Relaxed surfaces of CrAg2Ge8Te11 (P1)

Miller indices refer to the conventional cell with roughly a = 7.2 Å, b = 9.3 Å, c = 9.6 Å, alpha = 104.3°, beta = 82.9°, gamma = 75.2°. A slab's termination, or an adsorbate's site, needn't be the most stable one. Unless it was free, the lattice is the bulk crystal's, which may come from another functional.

A (1-13) slab (8 Ag, 4 Cr, 32 Ge and 44 Te atoms, net moment 10.1 μB), relaxed in r2SCAN with the first 44 atoms held:
88
Lattice="13.2512 0 0 -3.9598 14.9057 0 0 0 23.4643" pbc="T T F"
Te 13.169 0.005 10.139
Ag 2.682 1.142 10.241
Ge 11.918 2.506 10.193
Te 10.572 5.472 10.234
Ge -0.044 6.497 10.222
Te 2.579 8.333 10.227
Ge 5.208 9.323 10.163
Ge 6.779 13.401 10.217
Te 9.217 1.382 10.319
Te 5.304 2.63 10.286
Ge 7.85 3.795 10.337
Te 1.255 4.065 10.302
Ag 3.946 5.172 10.3
Ge 9.175 7.924 10.281
Te -1.204 9.627 10.252
Cr 1.321 10.865 10.259
Te 7.988 10.89 10.286
Ge -2.648 11.991 10.347
Te 3.827 12.146 10.304
Te 0.102 13.402 10.303
Ge 2.63 14.746 10.256
Te 6.579 6.849 10.386
Ge 10.512 5.281 13.102
Te 1.261 10.869 13.078
Ge 0.011 13.37 13.132
Te 6.558 0.023 13.241
Ag 9.249 1.13 13.239
Te 2.625 1.43 13.173
Ge 5.259 2.455 13.162
Ge 1.227 3.882 13.22
Te 7.883 4.291 13.167
Te 4.099 5.585 13.191
Te 0.04 6.848 13.225
Cr 6.624 6.823 13.198
Te 9.13 8.104 13.243
Ge -1.169 9.359 13.156
Te 5.406 9.36 13.242
Ge 7.934 10.704 13.195
Ag 4.026 12.005 13.181
Te 6.648 13.493 13.225
Te 11.882 2.807 13.325
Ge 2.655 7.949 13.286
Te -2.69 12.245 13.258
Ge 9.194 14.658 13.276
Te 2.466 1.264 7.325
Te 7.876 4.116 7.329
Te -0.041 6.576 7.315
Te 9.184 8.109 7.347
Te -2.721 12.439 7.302
Te 6.672 0.069 7.375
Te 12.061 2.53 7.375
Ag 10.613 5.089 7.405
Te 3.907 5.452 7.377
Te 5.26 9.545 7.36
Te 6.769 13.708 7.354
Cr 0.006 0.006 7.48
Ge 5.468 2.545 7.529
Ge 2.517 7.79 7.487
Ag -1.389 9.046 7.504
Ge 7.93 10.547 7.52
Te 1.2 10.86 7.504
Ge 3.862 11.936 7.533
Ge 9.239 1.115 7.558
Ge 1.347 3.81 7.591
Ge 6.581 6.505 7.573
Ge -0.149 13.327 7.554
Ge 2.599 1.153 15.917
Ge 8.01 3.83 15.907
Ge 4.23 5.307 15.946
Ge 1.239 10.512 15.939
Te -0.061 0.27 16.036
Cr 11.949 2.79 15.977
Ge -0.083 6.542 15.953
Te 6.65 6.845 15.967
Ag 9.501 7.83 16.009
Ge 5.316 9.297 15.969
Ge 6.578 13.24 15.976
Te -0.095 13.562 16.046
Ge 2.543 14.603 15.985
Te 9.477 1.566 16.083
Te 5.405 2.827 16.091
Te 1.179 4.014 16.099
Te 2.639 8.181 16.133
Te 7.975 10.861 16.135
Ag -2.589 11.811 16.053
Te 3.948 12.25 16.095
Te -1.24 9.343 16.244
Te 10.777 5.252 16.366
